Relaxed crystal structures

MoTcSi (P-62m), relaxed in r2SCAN:
{"group": "P-62m", "cell": {"a": 6.844, "c": 3.1}, "sites": [["Mo", "3g", 0.6064, 0, 0.5], ["Tc", "3f", 0.2714, 0, 0], ["Si", "1b", 0, 0, 0.5], ["Si", "2c", "1/3", "2/3", 0]]}

TcRuSi (Pnma), relaxed in r2SCAN:
{"group": "Pnma", "cell": {"a": 5.908, "b": 3.927, "c": 6.962}, "sites": [["Tc", "4c", 0.0158, 0.25, 0.6793], ["Ru", "4c", 0.1447, 0.25, 0.0651], ["Si", "4c", 0.7469, 0.25, 0.1118]]}

TcRuSi (I4mm), relaxed in PBEsol:
{"group": "I4mm", "cell": {"a": 2.872, "c": 9.371}, "sites": [["Si", "2a", 0, 0, 0], ["Ru", "2a", 0, 0, 0.3494], ["Tc", "2a", 0, 0, 0.6569]]}

NbMoSi (Fmmm), relaxed in PBEsol:
{"group": "Fmmm", "cell": {"a": 8.381, "b": 8.583, "c": 5.022}, "sites": [["Nb", "8g", 0.1605, 0, 0], ["Mo", "8h", 0, 0.3413, 0], ["Si", "8f", 0.25, 0.25, 0.25]]}

WMoSi (P-62m), relaxed in r2SCAN:
{"group": "P-62m", "cell": {"a": 6.92, "c": 3.167}, "sites": [["Mo", "3g", 0.6051, 0, 0.5], ["W", "3f", 0.2672, 0, 0], ["Si", "1b", 0, 0, 0.5], ["Si", "2c", "1/3", "2/3", 0]]}

TiRuSi (P-62m), relaxed in PBEsol:
{"group": "P-62m", "cell": {"a": 6.443, "c": 3.497}, "sites": [["Ti", "3g", 0.5855, 0, 0.5], ["Ru", "3f", 0.2509, 0, 0], ["Si", "1b", 0, 0, 0.5], ["Si", "2c", "1/3", "2/3", 0]]}

VTcSi (P-62m), relaxed in r2SCAN:
{"group": "P-62m", "cell": {"a": 6.706, "c": 3.097}, "sites": [["V", "3g", 0.6026, 0, 0.5], ["Tc", "3f", 0.2676, 0, 0], ["Si", "1b", 0, 0, 0.5], ["Si", "2c", "1/3", "2/3", 0]]}

NbReSi (P-62m), relaxed in PBEsol:
{"group": "P-62m", "cell": {"a": 6.814, "c": 3.281}, "sites": [["Nb", "3g", 0.5982, 0, 0.5], ["Re", "3f", 0.2586, 0, 0], ["Si", "1b", 0, 0, 0.5], ["Si", "2c", "1/3", "2/3", 0]]}

ZrRhSi (P-62m), relaxed in PBEsol:
{"group": "P-62m", "cell": {"a": 6.458, "c": 3.899}, "sites": [["Zr", "3g", 0.5752, 0, 0.5], ["Rh", "3f", 0.2456, 0, 0], ["Si", "1b", 0, 0, 0.5], ["Si", "2c", "1/3", "2/3", 0]]}

TaTcSi (P-62m), relaxed in r2SCAN:
{"group": "P-62m", "cell": {"a": 6.839, "c": 3.248}, "sites": [["Ta", "3g", 0.5998, 0, 0.5], ["Tc", "3f", 0.2606, 0, 0], ["Si", "1b", 0, 0, 0.5], ["Si", "2c", "1/3", "2/3", 0]]}

TaTcSi (Ima2), relaxed in r2SCAN:
{"group": "Ima2", "cell": {"a": 6.956, "b": 11.478, "c": 6.656}, "sites": [["Ta", "4b", 0.25, 0.1963, 0.2964], ["Ta", "4b", 0.25, 0.7853, 0.2884], ["Ta", "4b", 0.25, 0.9974, 0.9122], ["Tc", "8c", 0.0326, 0.3733, 0.1264], ["Tc", "4a", 0, 0, 0.2496], ["Si", "8c", 0.0044, 0.1677, 0.998], ["Si", "4b", 0.25, 0.9748, 0.5129]]}

TaTcSi (Pnma), relaxed in r2SCAN:
{"group": "Pnma", "cell": {"a": 6.12, "b": 3.915, "c": 7.517}, "sites": [["Ta", "4c", 0.0322, 0.25, 0.6746], ["Tc", "4c", 0.1666, 0.25, 0.0533], ["Si", "4c", 0.7768, 0.25, 0.1332]]}
